Relaxed structures from a DFT study of these cases:
- (cyclopentadienyl)tris(dimethylamido)hafnium adsorbed on a full inhibitor layer of (dimethylamino)trimethylsilane (bound by SiMe3(NMe2) + H* → SiC3H9* + C2H7N; 2.5 per nm²), less one molecule per cell, on amorphous HfO2 with 6.7 OH per nm²
- the reaction O-H* + HfCp(NMe2)3 → O-Hf(C5H5)(NMe2)2* + HNMe2 (HfCp(NMe2)3 = (cyclopentadienyl)tris(dimethylamido)hafnium) at a full inhibitor layer of (dimethylamino)trimethylsilane (bound by SiMe3(NMe2) + H* → SiC3H9* + C2H7N; 2.5 per nm²), less one molecule per cell, on amorphous HfO2 with 6.7 OH per nm²
- the reaction O-[C3H9Si]* + HfCp(NMe2)3 → O-Hf(C5H5)(NMe2)2* + [C3H9Si]NMe2 (HfCp(NMe2)3 = (cyclopentadienyl)tris(dimethylamido)hafnium) at a full inhibitor layer of (dimethylamino)trimethylsilane (bound by SiMe3(NMe2) + H* → SiC3H9* + C2H7N; 2.5 per nm²) on amorphous HfO2 with 6.7 OH per nm²
- the reaction O-[C3H9Si]* + HfCp(NMe2)3 → O-Hf(C5H5)(NMe2)2* + [C3H9Si]NMe2 (HfCp(NMe2)3 = (cyclopentadienyl)tris(dimethylamido)hafnium) at a full inhibitor layer of (dimethylamino)trimethylsilane (bound by SiMe3(NMe2) + H* → SiC3H9* + C2H7N; 2.5 per nm²), less one molecule per cell, on amorphous HfO2 with 6.7 OH per nm²
- the reaction O-H* + HfCp(NMe2)3 → O-Hf(C5H5)(NMe2)2* + HNMe2 (HfCp(NMe2)3 = (cyclopentadienyl)tris(dimethylamido)hafnium) at a full inhibitor layer of (dimethylamino)trimethylsilane (bound by SiMe3(NMe2) + H* → SiC3H9* + C2H7N; 2.5 per nm²) on amorphous HfO2 with 6.7 OH per nm²
- (cyclopentadienyl)tris(dimethylamido)hafnium adsorbed on a full inhibitor layer of (dimethylamino)trimethylsilane (bound by SiMe3(NMe2) + H* → SiC3H9* + C2H7N; 2.5 per nm²) on amorphous HfO2 with 6.7 OH per nm²

They can include metastable forms and reference structures, such as a clean host or a free molecule. Learned potentials proposed many of the starting structures, and made any amorphous part.

A slab (C17H53Hf29N3O63Si2), relaxed in r2SCAN+rVV10 with the first 49 atoms held:
167
Lattice="11.0452 0 0 -0.3012 10.8186 0 0 0 32.5" pbc="T T F"
H 3.936 6.808 6
O 4.147 7.473 6.655
H 0.503 1.544 7.021
H 2.618 3.776 7.005
O 1.034 0.885 7.479
O 1.971 3.436 7.627
H 6.892 8.544 7.691
O 1.544 9.102 7.869
O 9.528 8.735 8.066
Hf 3.057 7.979 8.209
H 4.377 10.627 8.22
O 2.018 6.307 8.3
O 4.565 9.685 8.312
O 6.901 8.257 8.61
Hf -0.088 9.996 8.559
O 10.165 4.413 8.75
Hf 2.333 1.742 8.914
O 4.261 1.958 8.916
Hf 1.026 4.792 8.981
H 6.879 6.044 8.958
O 9.872 0.572 9.287
O 6.962 5.309 9.578
O 7.571 2.533 9.751
Hf 8.725 8.243 9.782
O 1.72 0.124 9.932
Hf 5.617 9.168 10.042
O 1.548 3.061 10.13
Hf 8.717 4.309 10.109
O 3.958 7.954 10.117
Hf 5.618 2.347 10.356
O 9.403 6.454 10.389
O 10.53 9.066 10.431
O 5.564 0.263 10.567
Hf 8.797 1.012 10.78
O 7.66 9.826 10.836
O 0.983 5.385 10.872
O 5.046 4.194 10.951
O 6.887 7.56 10.973
O 9.74 2.813 11.216
Hf 6.206 5.764 11.69
O 1.466 8.172 11.661
Hf 0.733 10.249 11.7
Hf -0.152 6.857 11.828
Hf 0.517 3.438 11.92
O 7.726 4.499 11.956
O 4.279 2.079 12.061
O 6.846 1.814 12.203
Hf 3.387 7.977 12.179
O 5.192 9.052 12.168
O 9.963 0.176 12.263
O 0.993 1.491 12.345
O 4.184 6.123 12.35
Hf 5.164 0.3 12.629
O 10.29 5.044 12.602
O 2.785 10.186 12.551
Hf 7.389 8.705 12.741
Hf 4.045 3.956 12.822
O 9.409 8.104 12.792
O 2.076 3.993 13.153
O 6.758 6.897 13.474
O 6.706 10.471 13.478
Hf 7.491 3.153 13.592
O 5.811 4.314 13.611
O 0.441 9.915 13.729
O 0.376 6.884 13.927
Hf 10.786 1.072 13.99
O -0.057 3.162 14.21
O 3.005 8.107 14.24
O 8.861 1.746 14.274
O 4.474 0.057 14.529
Hf 10.23 5.16 14.588
Hf 2.251 10.079 14.746
O 8.288 4.708 14.825
Hf 10.149 8.612 14.752
O 7.95 8.783 14.836
O 3.882 2.803 14.876
O 6.547 1.902 15.048
H 5.792 4.903 14.951
Hf 7.897 0.156 15.14
O 1.565 1.234 15.067
Hf 1.875 3.342 15.112
O 3.225 5.237 15.118
Hf 7.429 6.719 15.375
Hf 1.904 6.82 15.38
O 9.622 10.54 15.407
O 9.462 6.854 15.63
O 0.763 5.042 15.814
O 5.879 5.353 15.874
O 0.997 8.644 15.853
Hf 4.856 1.424 15.956
O 3.073 10.784 16.689
O 6.187 10.794 16.677
Hf 4.188 4.842 16.89
O 6.631 7.74 16.928
H 6.046 9.873 16.962
H 0.304 1.48 17.126
O 2.552 3.471 17.17
O 2.918 6.574 17.211
H 2.703 0.129 17.357
H 10.393 2.953 17.384
O 5.121 2.937 17.458
H 5.993 7.269 17.48
H 6.007 3.034 17.822
H 10.31 10.135 17.783
C 0.055 2.26 17.852
H 2.921 7.067 18.034
H 7.726 4.218 18.079
H 8.213 5.906 18.215
Si 1.58 3.129 18.481
C 10.486 9.381 18.537
H 8.342 1.492 18.631
O 4.987 5.609 18.552
H 8.532 8.316 18.63
H 10.594 1.765 18.687
H 0.602 5.391 18.698
C 7.817 5.056 18.779
H 7.77 10.59 18.948
C 9.546 8.428 18.99
H 1.555 9.748 19.13
H 2.955 1.146 19.179
C 0.646 9.174 19.243
C 8.167 0.747 19.427
C 1.138 4.708 19.36
H 8.583 4.779 19.509
Si 6.203 5.497 19.64
C 2.515 2.025 19.657
H 2.032 5.222 19.725
H 6.44 7.957 19.759
H 7.19 0.985 19.879
C 10.178 7.621 19.972
H 3.337 2.569 20.129
C 0.46 8.08 20.126
H 0.501 4.502 20.225
H 9.495 2.848 20.309
N 9.226 0.753 20.413
H 1.843 1.668 20.444
H 5.759 3.177 20.433
H 9.723 6.803 20.508
C 6.37 7.148 20.492
H 1.191 7.687 20.818
C 5.802 4.168 20.893
C 9.333 2.049 21.05
Hf 9.973 9.907 20.986
H 7.253 7.218 21.132
H 5.492 7.344 21.115
H 2.26 9.922 21.235
H 4.834 4.357 21.365
H 8.414 2.306 21.599
H 6.555 4.132 21.685
H 10.169 2.074 21.752
H 7.108 10.534 22.143
C 1.913 10.347 22.175
N 0.477 10.528 22.18
H 2.741 0.482 22.32
N 8.696 9.195 22.417
H 6.623 8.949 22.772
C 7.407 9.72 22.806
H 10.094 7.738 23.012
H 2.233 9.68 22.991
H 8.401 7.247 23.211
C 9.096 8.102 23.275
C 0.377 0.324 23.439
H 10.336 0.418 23.506
H 0.812 1.328 23.55
H 7.427 10.11 23.838
H 9.128 8.408 24.332
H 0.412 10.545 24.3

A slab (C17H53Hf29N3O63Si2), relaxed in r2SCAN+rVV10 with the first 49 atoms held:
167
Lattice="11.0452 0 0 -0.3012 10.8186 0 0 0 32.5" pbc="T T F"
H 3.936 6.808 6
O 4.147 7.473 6.655
H 0.503 1.544 7.021
H 2.618 3.776 7.005
O 1.034 0.885 7.479
O 1.971 3.436 7.627
H 6.892 8.544 7.691
O 1.544 9.102 7.869
O 9.528 8.735 8.066
Hf 3.057 7.979 8.209
H 4.377 10.627 8.22
O 2.018 6.307 8.3
O 4.565 9.685 8.312
O 6.901 8.257 8.61
Hf -0.088 9.996 8.559
O 10.165 4.413 8.75
Hf 2.333 1.742 8.914
O 4.261 1.958 8.916
Hf 1.026 4.792 8.981
H 6.879 6.044 8.958
O 9.872 0.572 9.287
O 6.962 5.309 9.578
O 7.571 2.533 9.751
Hf 8.725 8.243 9.782
O 1.72 0.124 9.932
Hf 5.617 9.168 10.042
O 1.548 3.061 10.13
Hf 8.717 4.309 10.109
O 3.958 7.954 10.117
Hf 5.618 2.347 10.356
O 9.403 6.454 10.389
O 10.53 9.066 10.431
O 5.564 0.263 10.567
Hf 8.797 1.012 10.78
O 7.66 9.826 10.836
O 0.983 5.385 10.872
O 5.046 4.194 10.951
O 6.887 7.56 10.973
O 9.74 2.813 11.216
Hf 6.206 5.764 11.69
O 1.466 8.172 11.661
Hf 0.733 10.249 11.7
Hf -0.152 6.857 11.828
Hf 0.517 3.438 11.92
O 7.726 4.499 11.956
O 4.279 2.079 12.061
O 6.846 1.814 12.203
Hf 3.387 7.977 12.179
O 5.192 9.052 12.168
O 9.962 0.175 12.263
O 0.993 1.49 12.345
O 4.183 6.122 12.349
Hf 5.164 0.3 12.628
O 10.29 5.044 12.601
O 2.785 10.186 12.551
Hf 7.39 8.705 12.74
Hf 4.045 3.959 12.821
O 9.409 8.104 12.791
O 2.078 3.986 13.153
O 6.757 6.897 13.474
O 6.706 10.471 13.478
Hf 7.492 3.152 13.593
O 5.811 4.312 13.611
O 0.442 9.915 13.729
O 0.376 6.884 13.926
Hf 10.787 1.072 13.99
O -0.057 3.162 14.211
O 3.004 8.107 14.24
O 8.862 1.746 14.272
O 4.471 0.063 14.527
Hf 10.229 5.161 14.587
Hf 2.252 10.079 14.746
O 8.288 4.708 14.823
Hf 10.149 8.611 14.752
O 7.949 8.783 14.836
O 3.886 2.809 14.899
H 5.795 4.899 14.951
Hf 7.898 0.155 15.14
O 1.567 1.235 15.065
O 6.55 1.9 15.051
Hf 1.874 3.343 15.116
O 3.222 5.235 15.111
Hf 7.427 6.718 15.373
Hf 1.904 6.82 15.379
O 9.623 10.539 15.407
O 9.46 6.853 15.63
O 0.761 5.044 15.814
O 5.88 5.349 15.874
O 0.995 8.642 15.855
Hf 4.861 1.418 15.962
O 3.077 10.775 16.689
O 6.189 10.784 16.675
Hf 4.187 4.83 16.882
O 6.623 7.739 16.923
H 6.05 9.86 16.953
H 0.294 1.49 17.129
O 2.541 3.477 17.174
O 2.926 6.57 17.203
H 2.714 0.102 17.368
H 10.384 2.963 17.383
O 5.114 2.924 17.47
H 5.984 7.266 17.471
H 10.321 10.154 17.801
C 0.044 2.27 17.854
H 5.984 3.016 17.871
H 2.938 7.06 18.028
H 7.714 4.217 18.129
H 8.203 5.904 18.246
Si 1.569 3.138 18.485
O 4.977 5.598 18.55
H 8.313 1.498 18.625
H 8.528 8.339 18.623
C 10.485 9.403 18.56
H 10.579 1.776 18.686
H 0.577 5.395 18.708
C 7.802 5.063 18.819
C 9.537 8.451 19
H 7.735 10.601 18.963
H 3.015 1.201 19.166
H 1.544 9.768 19.187
C 0.633 9.196 19.286
C 8.131 0.764 19.43
C 1.132 4.719 19.362
H 8.562 4.793 19.557
C 2.506 2.032 19.66
H 2.032 5.239 19.704
Si 6.179 5.512 19.656
H 6.417 7.973 19.737
H 7.152 1.009 19.872
C 10.153 7.644 19.992
H 3.277 2.598 20.189
H 0.516 4.515 20.244
C 0.432 8.102 20.167
H 9.464 2.871 20.285
N 9.185 0.779 20.421
H 1.822 1.611 20.404
H 5.743 3.202 20.484
H 9.687 6.828 20.522
C 6.329 7.177 20.482
C 5.762 4.202 20.924
H 1.153 7.706 20.867
C 9.295 2.086 21.037
Hf 9.934 9.937 20.999
H 7.2 7.257 21.139
H 5.439 7.384 21.082
H 2.22 9.945 21.296
H 4.778 4.389 21.363
H 8.374 2.356 21.578
H 10.127 2.119 21.744
H 6.491 4.192 21.738
H 7.051 10.522 22.143
C 1.858 10.379 22.227
N 0.424 10.571 22.202
H 2.69 0.512 22.375
N 8.66 9.213 22.425
H 6.593 8.939 22.795
C 7.365 9.722 22.815
H 10.087 7.79 23.027
H 2.158 9.716 23.053
H 8.406 7.259 23.223
C 9.08 8.13 23.287
C 0.305 0.381 23.447
H 10.265 0.498 23.488
H 0.757 1.378 23.561
H 7.384 10.125 23.841
H 9.103 8.441 24.343
H 0.306 10.603 24.321

A slab (C17H53Hf29N3O63Si2), relaxed in r2SCAN+rVV10 with the first 49 atoms held:
167
Lattice="11.0452 0 0 -0.3012 10.8186 0 0 0 32.5" pbc="T T F"
H 3.936 6.808 6
O 4.147 7.473 6.655
H 0.503 1.544 7.021
H 2.618 3.776 7.005
O 1.034 0.885 7.479
O 1.971 3.436 7.627
H 6.892 8.544 7.691
O 1.544 9.102 7.869
O 9.528 8.735 8.066
Hf 3.057 7.979 8.209
H 4.377 10.627 8.22
O 2.018 6.307 8.3
O 4.565 9.685 8.312
O 6.901 8.257 8.61
Hf -0.088 9.996 8.559
O 10.165 4.413 8.75
Hf 2.333 1.742 8.914
O 4.261 1.958 8.916
Hf 1.026 4.792 8.981
H 6.879 6.044 8.958
O 9.872 0.572 9.287
O 6.962 5.309 9.578
O 7.571 2.533 9.751
Hf 8.725 8.243 9.782
O 1.72 0.124 9.932
Hf 5.617 9.168 10.042
O 1.548 3.061 10.13
Hf 8.717 4.309 10.109
O 3.958 7.954 10.117
Hf 5.618 2.347 10.356
O 9.403 6.454 10.389
O 10.53 9.066 10.431
O 5.564 0.263 10.567
Hf 8.797 1.012 10.78
O 7.66 9.826 10.836
O 0.983 5.385 10.872
O 5.046 4.194 10.951
O 6.887 7.56 10.973
O 9.74 2.813 11.216
Hf 6.206 5.764 11.69
O 1.466 8.172 11.661
Hf 0.733 10.249 11.7
Hf -0.152 6.857 11.828
Hf 0.517 3.438 11.92
O 7.726 4.499 11.956
O 4.279 2.079 12.061
O 6.846 1.814 12.203
Hf 3.387 7.977 12.179
O 5.192 9.052 12.168
O 9.963 0.171 12.26
O 0.993 1.485 12.348
O 4.178 6.114 12.343
O 2.79 10.173 12.54
Hf 5.167 0.302 12.625
O 10.295 5.042 12.597
Hf 7.385 8.702 12.742
Hf 4.04 3.981 12.798
O 9.402 8.096 12.785
O 2.087 3.924 13.156
O 6.742 6.89 13.471
O 6.699 10.466 13.484
Hf 7.487 3.138 13.605
O 5.795 4.28 13.613
O 0.449 9.907 13.731
O 0.371 6.891 13.927
Hf 10.791 1.069 13.993
O -0.069 3.163 14.221
O 2.998 8.107 14.242
O 8.864 1.737 14.269
O 4.433 0.125 14.503
Hf 10.217 5.166 14.581
Hf 10.147 8.598 14.746
Hf 2.254 10.071 14.746
O 8.275 4.706 14.813
O 7.946 8.771 14.831
H 5.792 4.867 14.959
Hf 7.91 0.14 15.142
O 1.561 1.237 15.093
O 6.561 1.88 15.073
O 3.905 2.857 15.134
Hf 1.859 3.34 15.142
O 3.208 5.218 15.073
Hf 7.4 6.704 15.372
Hf 1.916 6.801 15.394
O 9.629 10.527 15.379
O 9.44 6.848 15.642
O 0.752 5.065 15.791
O 5.873 5.305 15.883
O 0.979 8.626 15.878
Hf 4.904 1.348 16.022
O 3.144 10.649 16.673
O 6.207 10.726 16.676
Hf 4.169 4.693 16.845
O 6.526 7.749 16.861
H 6.086 9.79 16.934
O 2.371 3.522 17.221
O 2.969 6.491 17.196
H 5.916 7.259 17.427
H 2.564 10.725 17.437
H 10.291 3.027 17.483
O 4.977 2.776 17.573
H 1.195 0.782 17.937
H 8.465 9.383 17.857
H 9.4 0.217 18.032
H 10.214 9.679 17.953
H 10.605 4.647 18.12
H 2.937 6.925 18.053
H 1.188 8.885 18.222
C 10.732 3.583 18.319
H 8.042 5.364 18.322
C 9.247 9.988 18.347
H 5.522 2.825 18.361
O 4.994 5.384 18.538
Si 1.483 3.138 18.566
H 10.368 7.058 18.743
C 1.572 1.293 18.83
H 2.599 0.976 19.04
H 7.773 6.97 19.014
C 1.097 8.337 19.15
H 10.159 3.322 19.216
C 7.74 5.899 19.231
C 0.114 7.355 19.417
H 0.958 0.97 19.676
H 6.947 2.95 19.664
Si 6.051 5.3 19.773
H 7.069 9.742 19.773
N 9.181 9.866 19.789
H 2.253 5.114 19.86
H 8.008 0.558 19.984
C 2.211 4.036 20.027
H 8.494 5.677 19.993
H 3.227 3.688 20.228
C 7.879 10.32 20.247
C 1.931 8.442 20.287
C 6.324 3.527 20.358
H 2.77 9.114 20.391
H 5.403 2.968 20.549
C 0.34 6.853 20.723
H 1.616 3.865 20.928
H 5.313 7.36 20.934
Hf 10.631 9.188 21.078
H 10.806 6.09 21.222
C 5.374 6.301 21.197
H 6.879 3.546 21.301
C 1.466 7.527 21.261
H 7.783 10.219 21.329
H 4.364 5.963 21.444
H 8.188 7.565 21.4
H 0.227 1.99 21.674
H 2.576 1.108 21.777
H 9.936 0.862 21.944
N 0.502 10.785 21.973
H 5.99 6.214 22.095
C 10.966 1.091 22.232
H 1.886 7.374 22.246
H 2.506 10.241 22.287
C 2.151 0.287 22.379
C 8.369 7.736 22.464
N 9.467 8.657 22.662
H 8.553 6.757 22.937
H 7.435 8.131 22.892
H 10.961 1.357 23.301
H 2.18 0.616 23.429
C 9.665 8.943 24.065
H 10.486 9.649 24.197
H 8.759 9.377 24.514
H 9.9 8.033 24.638

A slab (C6H30Hf28O63Si2), relaxed in r2SCAN+rVV10 with the first 49 atoms held:
129
Lattice="11.0452 0 0 -0.3012 10.8186 0 0 0 30" pbc="T T F"
H 3.936 6.808 6
O 4.147 7.473 6.655
H 0.503 1.544 7.021
H 2.618 3.776 7.005
O 1.034 0.885 7.479
O 1.971 3.436 7.627
H 6.892 8.544 7.691
O 1.544 9.102 7.87
O 9.528 8.735 8.066
Hf 3.057 7.979 8.209
H 4.377 10.627 8.22
O 2.018 6.307 8.3
O 4.565 9.685 8.312
O 6.901 8.257 8.61
Hf -0.088 9.996 8.559
O 10.165 4.413 8.75
Hf 2.333 1.742 8.914
O 4.261 1.958 8.916
Hf 1.026 4.792 8.981
H 6.879 6.044 8.958
O 9.872 0.572 9.287
O 6.962 5.309 9.578
O 7.571 2.533 9.751
Hf 8.725 8.243 9.782
O 1.72 0.124 9.932
Hf 5.617 9.168 10.042
O 1.548 3.061 10.13
Hf 8.717 4.309 10.109
O 3.958 7.954 10.117
Hf 5.618 2.347 10.356
O 9.403 6.454 10.389
O 10.53 9.066 10.431
O 5.564 0.263 10.567
Hf 8.797 1.012 10.78
O 7.66 9.826 10.836
O 0.983 5.385 10.872
O 5.046 4.194 10.951
O 6.887 7.56 10.973
O 9.74 2.813 11.216
Hf 6.206 5.764 11.69
O 1.466 8.172 11.661
Hf 0.733 10.249 11.7
Hf -0.152 6.857 11.828
Hf 0.517 3.438 11.92
O 7.726 4.499 11.956
O 4.279 2.079 12.061
O 6.846 1.814 12.203
Hf 3.387 7.977 12.179
O 5.192 9.052 12.168
O 9.959 0.169 12.263
O 0.986 1.483 12.342
O 4.177 6.115 12.341
O 2.79 10.18 12.547
Hf 5.164 0.3 12.63
O 10.294 5.041 12.597
Hf 7.388 8.703 12.741
Hf 4.039 3.981 12.799
O 9.406 8.097 12.787
O 2.086 3.919 13.155
O 6.747 6.891 13.47
O 6.699 10.465 13.483
Hf 7.49 3.137 13.601
O 5.798 4.283 13.608
O 0.448 9.909 13.73
O 0.379 6.884 13.921
Hf 10.79 1.068 13.992
O -0.065 3.161 14.219
O 3.007 8.109 14.24
O 8.865 1.736 14.265
O 4.447 0.106 14.523
Hf 10.224 5.162 14.582
Hf 10.151 8.604 14.75
O 8.283 4.702 14.813
O 7.95 8.775 14.831
Hf 2.25 10.08 14.753
H 5.8 4.878 14.932
Hf 7.912 0.142 15.141
O 1.569 1.233 15.073
O 6.56 1.88 15.064
O 3.908 2.851 15.11
Hf 1.862 3.337 15.14
O 3.202 5.213 15.057
Hf 7.415 6.706 15.372
Hf 1.914 6.811 15.379
O 9.63 10.529 15.398
O 9.453 6.848 15.627
O 0.752 5.056 15.808
O 5.878 5.32 15.857
O 0.989 8.628 15.867
Hf 4.903 1.365 16.023
O 3.109 10.71 16.693
O 6.229 10.746 16.695
Hf 4.182 4.722 16.821
O 6.572 7.724 16.891
H 6.116 9.817 16.973
O 2.424 3.511 17.214
O 2.978 6.514 17.165
H 10.286 3.184 17.299
H 0.007 1.581 17.375
H 5.943 7.244 17.444
H 2.507 10.764 17.44
O 5.061 2.833 17.542
C 10.87 2.508 17.929
H 7.692 4.206 18.038
H 3.088 6.971 18.001
H 5.72 2.897 18.235
H 8.193 5.878 18.305
Si 1.425 3.277 18.519
O 4.955 5.484 18.512
H 0.636 5.61 18.703
H 10.245 2.25 18.789
C 7.784 4.99 18.797
H 2.341 1.087 19.291
C 1.121 4.9 19.377
H 8.527 4.66 19.527
Si 6.147 5.392 19.626
C 2.268 2.099 19.698
H 2.063 5.34 19.717
H 6.604 7.814 19.828
H 3.281 2.432 19.932
H 0.483 4.765 20.254
H 5.755 3.038 20.44
C 6.288 7.025 20.516
H 1.712 2.029 20.636
C 5.735 4.045 20.866
H 5.329 7.321 20.952
H 4.735 4.198 21.28
H 7.019 6.981 21.327
H 6.442 4.053 21.699

A slab (C17H53Hf29N3O63Si2), relaxed in r2SCAN+rVV10 with the first 49 atoms held:
167
Lattice="11.0452 0 0 -0.3012 10.8186 0 0 0 32.5" pbc="T T F"
H 3.936 6.808 6
O 4.147 7.473 6.655
H 0.503 1.544 7.021
H 2.618 3.776 7.005
O 1.034 0.885 7.479
O 1.971 3.436 7.627
H 6.892 8.544 7.691
O 1.544 9.102 7.869
O 9.528 8.735 8.066
Hf 3.057 7.979 8.209
H 4.377 10.627 8.22
O 2.018 6.307 8.3
O 4.565 9.685 8.312
O 6.901 8.257 8.61
Hf -0.088 9.996 8.559
O 10.165 4.413 8.75
Hf 2.333 1.742 8.914
O 4.261 1.958 8.916
Hf 1.026 4.792 8.981
H 6.879 6.044 8.958
O 9.872 0.572 9.287
O 6.962 5.309 9.578
O 7.571 2.533 9.751
Hf 8.725 8.243 9.782
O 1.72 0.124 9.932
Hf 5.617 9.168 10.042
O 1.548 3.061 10.13
Hf 8.717 4.309 10.109
O 3.958 7.954 10.117
Hf 5.618 2.347 10.356
O 9.403 6.454 10.389
O 10.53 9.066 10.431
O 5.564 0.263 10.567
Hf 8.797 1.012 10.78
O 7.66 9.826 10.836
O 0.983 5.385 10.872
O 5.046 4.194 10.951
O 6.887 7.56 10.973
O 9.74 2.813 11.216
Hf 6.206 5.764 11.69
O 1.466 8.172 11.661
Hf 0.733 10.249 11.7
Hf -0.152 6.857 11.828
Hf 0.517 3.438 11.92
O 7.726 4.499 11.956
O 4.279 2.079 12.061
O 6.846 1.814 12.203
Hf 3.387 7.977 12.179
O 5.192 9.052 12.168
O 9.976 0.183 12.257
O 1.011 1.502 12.349
O 4.198 6.127 12.36
O 10.273 5.05 12.587
O 2.796 10.185 12.559
Hf 5.157 0.287 12.653
Hf 7.383 8.72 12.74
Hf 4.022 3.957 12.807
O 9.405 8.107 12.778
O 2.046 4.091 13.131
O 6.751 6.9 13.475
O 6.703 10.459 13.51
Hf 7.447 3.147 13.606
O 5.779 4.276 13.672
O 0.462 9.912 13.719
O 0.361 6.894 13.923
Hf 10.796 1.077 13.984
O -0.078 3.176 14.193
O 2.999 8.087 14.237
O 8.852 1.754 14.311
Hf 10.195 5.183 14.566
O 4.2 10.815 14.563
O 3.768 2.763 14.651
Hf 10.164 8.599 14.725
O 8.251 4.721 14.818
O 7.969 8.78 14.833
Hf 2.264 10.068 14.756
O 1.552 1.243 15.07
Hf 1.828 3.385 15.082
H 5.728 4.956 15.13
Hf 7.946 0.145 15.188
O 6.526 1.763 15.16
O 3.201 5.168 15.222
Hf 7.409 6.738 15.365
Hf 1.922 6.798 15.389
O 9.664 10.535 15.358
O 9.439 6.855 15.632
O 0.709 5.068 15.802
Hf 4.68 1.597 15.887
O 0.993 8.636 15.859
O 5.83 5.457 16.003
O 3.388 0.025 16.696
H 8.622 2.548 16.735
H 10.699 2.448 16.901
O 6.649 7.836 16.914
O 2.412 3.459 17.139
H 7.506 3.852 17.131
Hf 4.15 4.772 17.054
O 2.918 6.68 17.209
O 7.243 10.629 17.248
O 4.992 2.974 17.27
H 7.023 9.663 17.266
H 2.749 0.169 17.401
H 5.919 7.472 17.423
H 0.461 0.995 17.459
H 10.215 9.767 17.481
C 8.215 3.138 17.554
C 0.116 1.979 17.772
H 6.679 1.991 18.024
H 2.784 7.173 18.021
H 9.026 3.673 18.051
H 8.268 8.091 18.283
Si 1.476 3.068 18.443
H 0.171 5.15 18.412
H 10.377 1.868 18.527
N 7.515 2.282 18.536
C 9.916 9.571 18.499
H 5.343 0.591 18.623
H 4.93 9.652 18.696
C 8.903 8.685 18.924
O 4.414 5.281 18.954
H 6.437 4.001 19.112
C 0.738 4.61 19.175
H 2.703 1.101 19.327
C 5.05 10.557 19.306
Hf 8.368 0.234 19.424
H 1.516 5.281 19.541
C 6.985 3.183 19.578
H 0.548 0.057 19.666
C 2.541 2.131 19.656
H 3.523 2.605 19.721
C 10.471 10.177 19.651
H 3.652 8.189 19.788
H 4.161 10.657 19.939
H 0.073 4.383 20.013
N 6.245 10.543 20.136
H 6.308 2.635 20.23
H 7.817 3.564 20.167
H 6.638 6.878 20.198
H 2.264 7.213 20.292
C 8.835 8.745 20.336
Si 4.381 5.892 20.464
C 3.314 7.437 20.504
H 2.113 2.093 20.661
H 10.873 1.673 20.77
C 9.803 9.66 20.784
C 6.137 6.284 20.967
H 8.155 8.19 20.96
N 8.802 1.413 21.106
H 6.709 5.363 21.094
H 5.679 8.851 21.273
C 5.988 9.892 21.406
C 10.11 1.874 21.518
H 2.647 4.426 21.517
H 3.339 7.908 21.491
H 10.108 2.961 21.698
H 4.267 3.759 21.746
C 3.688 4.686 21.713
H 9.983 9.943 21.809
H 6.855 1.489 21.919
H 6.185 6.83 21.911
H 5.182 10.406 21.949
H 6.876 9.909 22.038
C 7.872 1.79 22.154
H 7.871 2.877 22.335
H 10.438 1.408 22.465
H 3.734 5.137 22.709
H 8.155 1.319 23.111
